Relaxed structures from a DFT study of Ti on Si's site at the Si core of the basal 90° Shockley partial in SiC (P63mc)

They can include metastable forms and reference structures, such as a clean host or a free molecule. Learned potentials proposed many of the starting structures, and made any amorphous part.

The defect in the dipole's cell (C448Si447Ti), relaxed in r2SCAN:
896
Lattice="19.5527 -20.1928 -1.5565 17.7566 20.1928 1.5522 0 0 12.3107" pbc="T T T"
Si 8.973 -2.386 -0.184
C 8.888 -5.504 -0.063
Si 30.361 -2.071 -0.054
C 17.588 -17.96 -0.02
Si 19.378 -17.34 -0.013
C 19.462 -15.447 -0.014
Si 15.956 -14.78 -0.018
Si 21.249 -14.825 -0.013
C 15.98 -12.893 -0.015
C 21.287 -12.923 -0.014
Si 14.213 -12.267 -0.016
Si 19.515 -12.288 -0.013
Si 24.855 -12.312 -0.019
C 14.207 -10.395 -0.014
C 19.52 -10.397 -0.011
C 24.864 -10.401 -0.012
Si 12.43 -9.787 -0.017
Si 17.742 -9.765 -0.011
Si 23.081 -9.762 -0.01
Si 28.432 -9.756 -0.014
C 12.41 -7.914 -0.02
C 17.717 -7.873 -0.009
C 23.068 -7.854 -0.005
C 28.436 -7.824 -0.006
Si 8.882 -7.354 -0.036
Si 14.169 -7.28 -0.012
Si 19.485 -7.244 -0.006
Si 24.848 -7.21 -0.005
Si 30.223 -7.183 -0.009
C 14.127 -5.404 -0.006
C 19.43 -5.355 -0.001
C 24.811 -5.305 0.001
C 30.238 -5.246 -0.009
Si 10.642 -4.886 -0.018
Si 5.407 -4.814 -0.022
Si 15.871 -4.748 -0.002
Si 21.194 -4.714 0
Si 32.071 -4.674 -0.01
Si 26.594 -4.642 0.014
C 10.652 -3.055 -0.007
C 5.49 -2.928 -0.02
C 15.772 -2.857 0.008
C 21.081 -2.819 0.002
C 32.148 -2.774 -0.014
C 26.511 -2.734 0.042
Si 13.988 -2.253 0.008
Si 3.789 -2.239 0.009
Si 19.264 -2.203 0.006
Si 24.643 -2.145 0.018
C 13.787 -0.365 0.032
C 19.065 -0.317 0.011
C 24.388 -0.264 0.041
C 36.016 -0.3 -0.011
Si 22.573 0.343 0.028
C 4.057 -0.347 0.068
Si 5.934 0.242 0.121
Si 11.994 0.23 0.074
Si 9.408 0.205 1.203
C 8.071 -3.029 1.363
Ti 29.795 0.4 1.39
C 8.972 2.096 1.414
C 20.238 -17.98 1.529
C 22.125 -15.467 1.528
C 16.813 -15.428 1.521
Si 23.924 -14.853 1.521
Si 18.591 -14.807 1.524
C 13.331 -12.874 1.522
C 18.627 -12.911 1.525
C 23.956 -12.941 1.522
Si 16.861 -12.278 1.525
Si 22.18 -12.299 1.526
C 11.551 -10.407 1.523
C 16.861 -10.395 1.527
C 22.189 -10.4 1.528
C 27.539 -10.407 1.523
Si 9.773 -9.807 1.52
Si 15.085 -9.773 1.526
Si 20.406 -9.765 1.529
Si 25.759 -9.757 1.527
C 9.764 -7.943 1.51
C 15.061 -7.891 1.526
C 20.385 -7.867 1.533
C 25.756 -7.835 1.534
Si 11.528 -7.324 1.525
Si 16.821 -7.256 1.531
Si 22.16 -7.234 1.534
Si 27.541 -7.183 1.536
C 6.255 -5.458 1.515
C 11.507 -5.463 1.53
C 16.768 -5.371 1.536
C 22.108 -5.341 1.54
C 27.529 -5.256 1.547
Si 8.028 -4.878 1.457
Si 13.239 -4.785 1.532
Si 18.522 -4.728 1.539
Si 23.879 -4.693 1.542
Si 29.33 -4.585 1.53
C 2.888 -2.872 1.54
C 13.166 -2.895 1.546
C 18.41 -2.835 1.544
C 23.765 -2.797 1.549
C 29.333 -2.596 1.526
Si 6.372 -2.359 1.525
Si 11.395 -2.31 1.528
Si 16.609 -2.217 1.548
Si 21.934 -2.188 1.547
Si 33.108 -2.16 1.522
C 1.348 -0.317 1.547
C 21.711 -0.305 1.547
C 33.378 -0.272 1.501
Si 19.908 0.322 1.549
Si 35.173 0.341 1.524
C 3.359 2.193 1.548
C 30.127 2.386 1.526
Si 5.187 2.796 1.543
Si 10.757 2.759 1.517
Si 31.891 2.927 1.525
C 5.253 4.697 1.535
C 10.692 4.662 1.532
C 16.073 4.713 1.546
C 21.408 4.739 1.549
C 31.945 4.808 1.532
Si 7.061 5.308 1.509
Si 12.474 5.319 1.542
Si 17.844 5.353 1.547
Si 28.438 5.464 1.537
C 7.08 7.23 1.528
C 12.446 7.231 1.542
C 17.801 7.249 1.545
C 23.126 7.268 1.545
C 28.43 7.327 1.536
Si 10.657 7.858 1.539
Si 16.016 7.871 1.545
Si 21.348 7.879 1.545
Si 26.655 7.914 1.542
C 10.657 9.779 1.543
C 16.007 9.767 1.544
C 21.331 9.759 1.542
C 26.645 9.775 1.535
Si 14.229 10.408 1.544
Si 19.56 10.393 1.543
Si 24.868 10.38 1.538
C 24.865 12.248 1.534
C 14.248 12.315 1.546
C 19.571 12.284 1.543
Si 16.038 12.933 1.546
Si 21.347 12.896 1.541
C 16.091 14.827 1.547
C 21.388 14.778 1.541
Si 17.888 15.45 1.547
Si 16.253 17.999 1.548
Si 27.4 -2.073 1.589
C 11.157 -0.42 1.595
C 16.396 -0.331 1.565
Si 3.155 0.302 1.565
Si 14.574 0.286 1.588
Si 25.234 0.396 1.592
C 14.388 2.179 1.554
C 19.741 2.215 1.55
C 25.002 2.271 1.566
Si 16.161 2.822 1.551
Si 21.488 2.854 1.551
Si 26.704 2.97 1.573
C 26.681 4.832 1.556
Si 23.162 5.385 1.551
C 18.002 17.347 1.553
C 27.108 -0.182 1.709
C 6.747 -0.524 1.757
C 8.279 -0.527 2.471
Si 8.808 -2.358 2.906
Si 8.881 -7.341 3.044
C 8.877 -5.48 3.019
Si 10.616 -4.831 3.05
C 30.808 -0.268 3.045
Si 32.545 0.371 3.032
Si 7.946 2.719 2.972
C 7.959 4.643 3.027
C 17.579 -17.961 3.058
Si 19.371 -17.341 3.064
C 19.457 -15.448 3.064
Si 15.952 -14.783 3.061
Si 21.245 -14.824 3.064
C 15.979 -12.897 3.063
C 21.284 -12.923 3.064
Si 14.211 -12.273 3.064
Si 19.513 -12.289 3.065
Si 24.857 -12.314 3.059
C 14.208 -10.401 3.065
C 19.519 -10.398 3.068
C 24.866 -10.402 3.065
Si 12.433 -9.792 3.061
Si 17.741 -9.766 3.067
Si 23.081 -9.763 3.068
Si 28.432 -9.756 3.064
C 12.417 -7.924 3.058
C 17.716 -7.874 3.07
C 23.067 -7.855 3.073
C 28.435 -7.824 3.073
Si 14.171 -7.282 3.064
Si 19.484 -7.245 3.072
Si 24.847 -7.212 3.074
Si 30.222 -7.183 3.067
C 14.13 -5.405 3.067
C 19.428 -5.356 3.078
C 24.808 -5.309 3.081
C 30.236 -5.247 3.068
Si 5.408 -4.82 3.064
Si 15.871 -4.746 3.075
Si 21.191 -4.716 3.08
Si 32.072 -4.68 3.066
Si 26.59 -4.644 3.092
C 5.496 -2.942 3.072
C 10.574 -2.936 3.058
C 15.769 -2.852 3.084
C 21.073 -2.823 3.085
C 32.153 -2.788 3.061
C 26.5 -2.738 3.115
Si 3.785 -2.249 3.079
Si 13.979 -2.246 3.09
Si 19.26 -2.202 3.085
Si 24.63 -2.155 3.092
Si 30.371 -2.078 3.074
C 3.975 -0.351 3.108
C 13.702 -0.364 3.145
C 19.052 -0.318 3.082
C 24.35 -0.277 3.083
C 36.009 -0.299 3.072
Si 5.769 0.239 3.145
Si 0.509 0.321 3.09
Si 17.252 0.31 3.092
Si 22.54 0.341 3.083
C 6.073 2.13 3.066
C 11.667 2.122 3.088
C 17.078 2.204 3.088
C 22.376 2.233 3.089
C 32.714 2.264 3.063
C 27.55 2.401 3.135
Si 2.493 2.83 3.09
Si 13.458 2.784 3.093
Si 18.835 2.839 3.086
Si 24.11 2.885 3.099
Si 34.491 2.875 3.069
Si 29.296 3.012 3.076
C 13.382 4.683 3.083
C 18.749 4.727 3.085
C 24.05 4.767 3.09
C 29.31 4.864 3.075
Si 9.763 5.281 3.066
Si 15.162 5.337 3.086
Si 20.509 5.367 3.085
Si 25.796 5.432 3.093
Si 31.08 5.446 3.071
C 9.761 7.211 3.076
C 15.124 7.241 3.084
C 20.468 7.256 3.083
C 25.776 7.301 3.083
Si 7.98 7.864 3.07
Si 13.335 7.865 3.083
Si 18.687 7.875 3.083
Si 24 7.895 3.081
Si 29.314 7.922 3.077
C 13.33 9.774 3.083
C 18.674 9.763 3.082
C 23.985 9.763 3.078
Si 11.551 10.429 3.082
Si 16.899 10.4 3.083
Si 22.213 10.385 3.08
C 16.917 12.299 3.083
C 22.217 12.266 3.079
C 11.562 12.358 3.085
Si 18.699 12.917 3.083
Si 23.989 12.866 3.072
Si 13.362 12.96 3.083
C 18.751 14.807 3.085
C 13.402 14.86 3.083
Si 20.537 15.426 3.083
Si 15.216 15.473 3.084
C 15.321 17.371 3.084
Si 18.91 17.979 3.092
Si 11.824 0.221 3.19
Si 27.753 0.567 3.399
Si 8.342 0.213 4.293
Si 29.933 0.523 4.432
C 8.057 -3.008 4.496
C 8.8 2.082 4.503
C 20.235 -17.979 4.602
C 22.124 -15.466 4.601
C 16.808 -15.433 4.599
Si 23.923 -14.851 4.596
Si 18.587 -14.81 4.603
C 13.326 -12.887 4.601
C 18.625 -12.914 4.604
C 23.956 -12.94 4.597
Si 16.859 -12.281 4.603
Si 22.18 -12.299 4.603
C 11.551 -10.408 4.6
C 16.86 -10.397 4.605
C 22.189 -10.399 4.607
C 27.539 -10.409 4.6
Si 9.774 -9.808 4.595
Si 15.085 -9.772 4.603
Si 20.407 -9.765 4.607
Si 25.759 -9.758 4.605
C 9.765 -7.945 4.582
C 15.06 -7.889 4.604
C 20.386 -7.865 4.611
C 25.755 -7.836 4.612
Si 11.527 -7.321 4.588
Si 16.821 -7.255 4.608
Si 22.161 -7.232 4.613
Si 27.538 -7.183 4.617
C 6.256 -5.465 4.596
C 11.505 -5.457 4.583
C 16.767 -5.371 4.614
C 22.111 -5.337 4.619
C 27.522 -5.255 4.63
Si 8.019 -4.869 4.556
Si 13.246 -4.796 4.606
Si 18.521 -4.728 4.617
Si 23.884 -4.688 4.624
Si 29.321 -4.595 4.61
C 2.89 -2.867 4.619
C 13.181 -2.916 4.617
C 18.408 -2.835 4.624
C 23.775 -2.792 4.636
C 29.308 -2.627 4.605
Si 11.415 -2.363 4.629
Si 6.376 -2.3 4.608
Si 16.61 -2.216 4.624
Si 21.93 -2.183 4.627
Si 33.11 -2.163 4.595
C 1.364 -0.318 4.638
C 16.409 -0.33 4.632
C 21.677 -0.302 4.61
C 33.356 -0.272 4.59
Si 14.599 0.288 4.646
Si 19.887 0.323 4.62
Si 35.158 0.341 4.607
Si 25.094 0.366 4.65
C 3.373 2.187 4.632
C 14.404 2.182 4.627
C 19.729 2.216 4.624
C 24.971 2.268 4.646
C 30.128 2.373 4.601
Si 10.688 2.686 4.601
Si 5.207 2.781 4.627
Si 16.168 2.825 4.626
Si 21.475 2.857 4.623
Si 31.887 2.931 4.603
C 10.659 4.622 4.612
C 5.261 4.686 4.615
C 16.078 4.714 4.623
C 21.403 4.742 4.623
C 26.669 4.834 4.641
C 31.94 4.806 4.61
Si 7.068 5.294 4.588
Si 12.457 5.298 4.619
Si 17.847 5.355 4.624
Si 23.153 5.398 4.62
Si 28.433 5.452 4.622
C 7.083 7.222 4.605
C 12.438 7.219 4.619
C 17.803 7.25 4.622
C 23.122 7.277 4.618
C 28.429 7.319 4.618
Si 10.655 7.859 4.615
Si 16.017 7.872 4.622
Si 21.346 7.882 4.621
Si 26.654 7.912 4.619
C 10.657 9.779 4.618
C 16.007 9.767 4.621
C 21.33 9.761 4.619
C 26.644 9.773 4.612
Si 14.229 10.41 4.621
Si 19.559 10.393 4.621
Si 24.869 10.381 4.615
C 14.248 12.318 4.621
C 19.57 12.284 4.621
C 24.866 12.252 4.61
Si 16.038 12.934 4.622
Si 21.346 12.895 4.619
C 16.09 14.829 4.622
C 21.387 14.776 4.62
Si 17.888 15.452 4.624
C 18 17.35 4.629
Si 16.249 17.999 4.625
Si 27.357 -2.072 4.674
C 6.596 -0.404 4.687
Si 3.183 0.297 4.665
Si 26.678 2.975 4.667
C 11.028 -0.533 4.839
C 26.873 -0.235 4.814
C 9.485 -0.554 5.514
Si 8.974 -2.386 5.971
C 17.583 -17.963 6.132
Si 19.375 -17.342 6.14
C 19.46 -15.449 6.14
Si 15.944 -14.793 6.138
Si 21.248 -14.826 6.142
C 15.973 -12.902 6.141
C 21.286 -12.923 6.142
Si 14.209 -12.272 6.138
Si 19.514 -12.289 6.142
Si 24.855 -12.313 6.136
C 14.205 -10.399 6.14
C 19.52 -10.398 6.145
C 24.865 -10.402 6.143
Si 12.43 -9.787 6.138
Si 17.742 -9.766 6.144
Si 23.082 -9.761 6.145
Si 28.433 -9.761 6.141
C 12.41 -7.914 6.135
C 17.717 -7.873 6.147
C 28.439 -7.834 6.148
Si 8.882 -7.354 6.119
Si 14.169 -7.28 6.143
Si 19.485 -7.244 6.15
Si 30.229 -7.2 6.137
C 8.888 -5.505 6.092
C 14.127 -5.403 6.149
C 30.251 -5.284 6.13
Si 10.642 -4.886 6.137
Si 5.407 -4.814 6.133
Si 32.072 -4.681 6.139
C 10.652 -3.055 6.148
C 5.49 -2.928 6.136
C 32.151 -2.776 6.13
Si 30.361 -2.1 6.119
C 24.222 -0.274 6.149
C 36.01 -0.301 6.141
C 30.628 -0.21 6.059
Si 32.488 0.376 6.106
C 11.694 2.123 6.145
C 32.698 2.26 6.141
Si 7.957 2.723 6.091
Si 34.483 2.869 6.148
C 7.963 4.646 6.126
Si 9.764 5.285 6.146
Si 7.98 7.864 6.147
C 23.071 -7.851 6.151
Si 24.852 -7.206 6.153
C 19.428 -5.354 6.156
C 24.82 -5.296 6.163
Si 15.871 -4.747 6.154
Si 21.191 -4.713 6.158
Si 26.607 -4.626 6.189
C 15.773 -2.855 6.164
C 21.072 -2.818 6.165
C 26.548 -2.692 6.248
Si 13.988 -2.252 6.163
Si 3.79 -2.24 6.164
Si 19.258 -2.2 6.165
Si 24.627 -2.129 6.19
C 13.789 -0.364 6.189
C 4.058 -0.347 6.224
C 19.052 -0.314 6.171
Si 11.995 0.23 6.23
Si 0.501 0.322 6.162
Si 17.243 0.311 6.177
Si 22.482 0.343 6.156
C 6.104 2.139 6.183
C 17.075 2.203 6.169
C 22.352 2.239 6.162
C 27.517 2.356 6.215
Si 2.489 2.832 6.164
Si 13.471 2.796 6.157
Si 18.833 2.838 6.167
Si 24.072 2.927 6.161
Si 29.27 2.946 6.16
C 13.387 4.69 6.159
C 18.749 4.726 6.164
C 24.035 4.795 6.158
C 29.298 4.82 6.157
Si 15.166 5.34 6.161
Si 20.51 5.367 6.164
Si 25.787 5.443 6.172
Si 31.067 5.427 6.151
C 9.762 7.213 6.153
C 15.127 7.242 6.16
C 20.469 7.257 6.161
C 25.773 7.309 6.161
Si 13.336 7.864 6.157
Si 18.688 7.876 6.162
Si 23.997 7.897 6.159
Si 29.314 7.923 6.154
C 13.332 9.771 6.158
C 18.673 9.763 6.16
C 23.984 9.765 6.155
Si 11.553 10.424 6.156
Si 16.899 10.4 6.16
Si 22.212 10.386 6.158
C 11.566 12.348 6.156
C 16.916 12.299 6.161
C 22.216 12.266 6.157
Si 18.698 12.918 6.16
Si 23.99 12.863 6.151
Si 13.363 12.958 6.16
C 18.75 14.809 6.162
C 13.405 14.858 6.159
Si 20.537 15.428 6.161
Si 15.216 15.473 6.161
C 15.322 17.371 6.161
Si 18.912 17.98 6.171
Si 5.935 0.242 6.277
Si 27.165 0.542 6.516
Si 9.408 0.205 7.358
C 8.071 -3.029 7.518
Si 8.028 -4.878 7.612
C 33.355 -0.275 7.642
Si 25.082 0.529 7.589
C 8.973 2.096 7.569
C 20.239 -17.98 7.681
C 22.125 -15.467 7.682
C 16.813 -15.429 7.675
Si 23.924 -14.853 7.676
Si 18.59 -14.807 7.678
C 13.33 -12.877 7.678
C 18.626 -12.912 7.68
C 23.956 -12.941 7.677
Si 16.86 -12.279 7.678
Si 22.181 -12.298 7.68
C 11.551 -10.406 7.677
C 16.86 -10.396 7.68
C 22.19 -10.398 7.684
C 27.54 -10.41 7.679
Si 9.773 -9.806 7.676
Si 15.085 -9.773 7.679
Si 20.407 -9.764 7.684
Si 25.759 -9.758 7.682
C 9.764 -7.942 7.665
C 15.061 -7.89 7.681
C 20.387 -7.865 7.688
C 25.758 -7.837 7.689
Si 11.528 -7.323 7.68
Si 16.821 -7.255 7.686
Si 22.162 -7.231 7.69
Si 27.545 -7.191 7.69
C 6.255 -5.458 7.67
C 11.507 -5.462 7.685
C 16.768 -5.37 7.692
C 22.11 -5.336 7.696
C 27.55 -5.273 7.701
Si 13.239 -4.785 7.687
Si 18.521 -4.727 7.695
Si 23.883 -4.684 7.7
Si 29.377 -4.653 7.685
C 2.887 -2.873 7.694
C 13.167 -2.894 7.701
C 18.408 -2.833 7.704
C 23.764 -2.791 7.711
C 29.447 -2.759 7.682
Si 6.372 -2.359 7.681
Si 11.396 -2.31 7.684
Si 16.608 -2.216 7.706
Si 21.931 -2.18 7.706
Si 33.11 -2.165 7.674
Si 27.653 -2.099 7.75
C 1.349 -0.318 7.699
C 16.398 -0.33 7.727
C 21.69 -0.298 7.713
Si 3.156 0.301 7.719
Si 14.575 0.286 7.746
Si 19.896 0.325 7.713
Si 35.161 0.339 7.67
Si 29.935 0.401 7.656
C 3.359 2.193 7.703
C 14.389 2.18 7.711
C 19.732 2.217 7.707
C 30.089 2.294 7.694
C 24.917 2.382 7.712
Si 5.187 2.796 7.698
Si 10.757 2.759 7.673
Si 16.162 2.822 7.708
Si 21.477 2.859 7.706
Si 31.864 2.898 7.686
Si 26.665 2.998 7.742
C 5.254 4.696 7.69
C 10.693 4.662 7.688
C 16.075 4.713 7.703
C 21.404 4.743 7.705
C 31.926 4.784 7.689
C 26.67 4.852 7.717
Si 7.061 5.308 7.664
Si 12.474 5.318 7.697
Si 17.846 5.353 7.703
Si 23.154 5.398 7.707
Si 28.432 5.462 7.692
C 7.08 7.23 7.682
C 12.447 7.23 7.697
C 17.803 7.249 7.701
C 23.123 7.277 7.701
C 28.429 7.326 7.69
Si 10.658 7.858 7.694
Si 16.017 7.871 7.7
Si 21.346 7.882 7.701
Si 26.654 7.917 7.696
C 10.659 9.778 7.696
C 16.007 9.767 7.699
C 21.33 9.761 7.698
C 26.645 9.777 7.69
Si 14.229 10.407 7.698
Si 19.559 10.394 7.699
Si 24.867 10.379 7.693
C 24.865 12.248 7.689
C 14.246 12.315 7.699
C 19.57 12.285 7.699
Si 16.037 12.933 7.699
Si 21.346 12.896 7.696
C 16.089 14.828 7.7
C 21.387 14.778 7.697
Si 17.887 15.451 7.701
C 17.999 17.347 7.706
Si 16.249 17.998 7.7
C 11.158 -0.419 7.75
C 28.167 -0.246 7.846
C 6.747 -0.524 7.913
C 8.279 -0.527 8.626
Si 8.808 -2.358 9.061
C 30.812 -0.236 9.149
Si 7.946 2.72 9.127
C 17.588 -17.959 9.21
Si 19.376 -17.339 9.218
C 19.46 -15.446 9.217
Si 15.959 -14.776 9.215
Si 21.247 -14.823 9.218
C 15.982 -12.892 9.218
C 21.285 -12.922 9.219
Si 14.214 -12.269 9.217
Si 19.515 -12.288 9.219
Si 24.857 -12.314 9.214
C 14.209 -10.398 9.218
C 19.52 -10.396 9.222
C 24.866 -10.402 9.221
Si 12.433 -9.791 9.216
Si 17.742 -9.765 9.221
Si 23.083 -9.761 9.223
Si 28.433 -9.76 9.22
C 12.417 -7.923 9.214
C 17.717 -7.873 9.224
C 23.072 -7.85 9.227
C 28.439 -7.832 9.229
Si 8.881 -7.341 9.199
Si 14.171 -7.281 9.218
Si 19.485 -7.244 9.227
Si 24.853 -7.206 9.228
Si 30.23 -7.199 9.231
C 8.877 -5.48 9.175
C 14.13 -5.405 9.222
C 19.429 -5.354 9.233
C 24.823 -5.297 9.232
C 30.255 -5.282 9.239
Si 5.407 -4.82 9.219
Si 10.616 -4.831 9.205
Si 15.87 -4.746 9.231
Si 21.192 -4.712 9.236
Si 32.081 -4.687 9.228
Si 26.612 -4.629 9.226
C 5.495 -2.942 9.227
C 10.574 -2.936 9.213
C 15.768 -2.852 9.241
C 21.075 -2.818 9.244
C 32.175 -2.792 9.23
C 26.562 -2.701 9.22
Si 3.784 -2.249 9.234
Si 13.978 -2.246 9.246
Si 19.262 -2.202 9.244
Si 24.674 -2.125 9.213
Si 30.406 -2.096 9.212
C 36.01 -0.3 9.217
C 24.408 -0.243 9.191
Si 0.51 0.321 9.24
Si 22.568 0.352 9.227
Si 32.561 0.367 9.198
C 6.073 2.13 9.221
C 11.667 2.122 9.244
C 17.081 2.204 9.247
C 22.365 2.24 9.248
C 32.719 2.261 9.218
Si 2.493 2.829 9.244
Si 13.459 2.784 9.249
Si 18.838 2.839 9.247
Si 34.493 2.874 9.222
Si 29.287 3.005 9.227
C 7.959 4.643 9.182
C 13.382 4.683 9.239
C 18.751 4.727 9.243
C 29.307 4.858 9.225
Si 9.763 5.281 9.222
Si 15.163 5.336 9.242
Si 20.511 5.367 9.245
Si 31.077 5.442 9.228
C 9.762 7.211 9.231
C 15.125 7.24 9.239
C 20.469 7.256 9.241
C 25.773 7.314 9.239
Si 7.98 7.863 9.226
Si 13.336 7.864 9.238
Si 18.688 7.876 9.24
Si 23.997 7.898 9.241
Si 29.314 7.925 9.229
C 13.332 9.772 9.239
C 18.673 9.763 9.238
C 23.983 9.766 9.235
Si 11.553 10.424 9.237
Si 16.899 10.4 9.238
Si 22.212 10.387 9.236
C 11.565 12.349 9.24
C 16.916 12.299 9.238
C 22.216 12.267 9.235
Si 18.698 12.917 9.238
Si 23.989 12.866 9.228
Si 13.362 12.958 9.238
C 18.75 14.808 9.24
C 13.404 14.859 9.237
Si 20.536 15.426 9.238
Si 15.216 15.472 9.239
C 15.322 17.37 9.239
Si 18.909 17.979 9.246
C 3.975 -0.351 9.262
C 13.702 -0.364 9.301
C 19.064 -0.316 9.253
Si 5.768 0.239 9.3
Si 11.823 0.221 9.346
Si 17.258 0.311 9.256
C 27.536 2.383 9.275
Si 24.081 2.924 9.263
C 24.04 4.795 9.257
Si 25.788 5.45 9.251
Si 27.877 0.562 9.514
Si 8.341 0.213 10.449
Si 29.961 0.547 10.636
C 9.764 -7.944 10.738
Si 11.527 -7.321 10.744
C 11.505 -5.457 10.738
Si 8.019 -4.869 10.711
C 8.057 -3.007 10.652
C 29.322 -2.616 10.747
C 33.39 -0.272 10.742
C 8.8 2.082 10.658
Si 7.068 5.294 10.744
C 20.237 -17.977 10.758
C 22.124 -15.465 10.757
C 16.818 -15.425 10.754
Si 23.924 -14.851 10.751
Si 18.594 -14.805 10.757
C 13.331 -12.874 10.756
C 18.629 -12.91 10.758
C 23.956 -12.94 10.753
Si 16.863 -12.275 10.758
Si 22.18 -12.298 10.757
C 11.551 -10.406 10.755
C 16.861 -10.393 10.76
C 22.19 -10.398 10.761
C 27.539 -10.408 10.756
Si 9.774 -9.807 10.751
Si 15.085 -9.77 10.758
Si 20.408 -9.763 10.762
Si 25.759 -9.757 10.76
C 15.06 -7.888 10.759
C 20.388 -7.863 10.765
C 25.756 -7.835 10.766
Si 16.821 -7.255 10.763
Si 22.164 -7.229 10.767
Si 27.54 -7.182 10.766
C 6.256 -5.464 10.751
C 16.768 -5.371 10.769
C 22.117 -5.332 10.771
C 27.527 -5.252 10.775
Si 13.245 -4.796 10.761
Si 18.521 -4.728 10.772
Si 23.892 -4.679 10.77
Si 29.328 -4.593 10.759
C 2.89 -2.867 10.775
C 13.18 -2.917 10.773
C 18.408 -2.836 10.78
C 23.798 -2.774 10.767
Si 11.414 -2.363 10.784
Si 6.376 -2.3 10.763
Si 16.61 -2.218 10.78
Si 21.952 -2.182 10.775
Si 33.122 -2.16 10.761
Si 27.374 -2.082 10.803
C 6.595 -0.404 10.842
C 1.362 -0.317 10.791
C 16.41 -0.332 10.789
C 21.749 -0.298 10.782
C 26.899 -0.25 10.845
Si 3.182 0.297 10.819
Si 14.6 0.288 10.802
Si 19.922 0.324 10.786
Si 35.177 0.342 10.758
Si 25.159 0.386 10.779
C 3.373 2.188 10.787
C 14.405 2.182 10.783
C 19.74 2.215 10.787
C 24.98 2.277 10.785
C 30.155 2.403 10.751
Si 10.688 2.686 10.756
Si 5.207 2.781 10.782
Si 16.169 2.825 10.783
Si 21.486 2.854 10.79
Si 31.905 2.944 10.758
Si 26.681 2.988 10.8
C 10.659 4.622 10.767
C 5.261 4.686 10.77
C 16.078 4.714 10.78
C 21.407 4.74 10.786
C 26.672 4.845 10.785
C 31.951 4.817 10.764
Si 12.457 5.298 10.774
Si 17.848 5.355 10.781
Si 23.157 5.397 10.793
Si 28.435 5.463 10.77
C 7.083 7.222 10.761
C 12.439 7.219 10.775
C 17.803 7.25 10.779
C 23.123 7.276 10.783
C 28.43 7.327 10.769
Si 10.656 7.858 10.771
Si 16.017 7.872 10.777
Si 21.346 7.882 10.78
Si 26.654 7.916 10.775
C 10.659 9.778 10.776
C 16.007 9.767 10.777
C 21.33 9.761 10.776
C 26.644 9.775 10.768
Si 14.229 10.41 10.777
Si 19.559 10.393 10.777
Si 24.869 10.382 10.771
C 14.246 12.318 10.778
C 19.57 12.284 10.776
C 24.866 12.253 10.766
Si 16.037 12.934 10.778
Si 21.345 12.895 10.774
C 16.09 14.828 10.779
C 21.386 14.777 10.775
Si 17.888 15.452 10.78
C 18.001 17.35 10.784
Si 16.25 17.998 10.78
C 11.027 -0.533 10.994
C 9.484 -0.554 11.67
C 30.788 -0.231 12.128
Si 7.957 2.723 12.246
Si 0.504 0.323 12.318
Si 17.249 0.31 12.33
Si 32.556 0.39 12.272
Si 27.703 0.523 12.339
C 6.103 2.139 12.338
C 11.694 2.123 12.3
C 17.078 2.203 12.325
C 22.384 2.232 12.329
C 32.725 2.275 12.295
C 27.544 2.397 12.33
Si 2.49 2.833 12.319
Si 13.47 2.796 12.312
Si 18.837 2.837 12.324
Si 24.118 2.884 12.332
Si 34.5 2.879 12.302
Si 29.296 2.995 12.292
C 7.962 4.646 12.282
C 13.387 4.69 12.314
C 18.749 4.725 12.32
C 24.053 4.767 12.327
C 29.311 4.857 12.305
Si 9.763 5.285 12.301
Si 15.165 5.34 12.316
Si 20.511 5.365 12.322
Si 25.797 5.436 12.328
Si 31.081 5.445 12.305
C 9.762 7.213 12.309
C 15.126 7.242 12.315
C 20.468 7.255 12.318
C 25.775 7.305 12.317
Si 7.98 7.864 12.303
Si 13.336 7.864 12.313
Si 18.687 7.875 12.317
Si 24 7.896 12.318
Si 29.315 7.925 12.308
C 13.332 9.772 12.314
C 18.673 9.763 12.316
C 23.985 9.764 12.311
Si 11.553 10.424 12.317
Si 16.899 10.4 12.316
Si 22.213 10.385 12.314
C 11.567 12.348 12.324
C 16.916 12.299 12.316
C 22.216 12.266 12.312
Si 18.699 12.918 12.316
Si 23.99 12.863 12.307
Si 13.364 12.957 12.32
C 18.751 14.808 12.317
C 13.408 14.857 12.323
Si 20.537 15.429 12.317
Si 15.219 15.471 12.32
C 15.329 17.368 12.322
Si 18.912 17.98 12.327
